Relaxed crystal structures

MnNi3C (Pm-3m), relaxed in PBE:
{"group": "Pm-3m", "cell": {"a": 3.795}, "sites": [["Ni", "3c", 0, 0.5, 0.5], ["Mn", "1a", 0, 0, 0], ["C", "1b", 0.5, 0.5, 0.5]]}

Y3FeC (Cmcm), relaxed in PBE:
{"group": "Cmcm", "cell": {"a": 3.622, "b": 12.56, "c": 9.376}, "sites": [["Y", "4c", 0, 0.0732, 0.25], ["Y", "8f", 0, 0.37, 0.0542], ["Fe", "4c", 0, 0.7463, 0.25], ["C", "4a", 0, 0, 0]]}
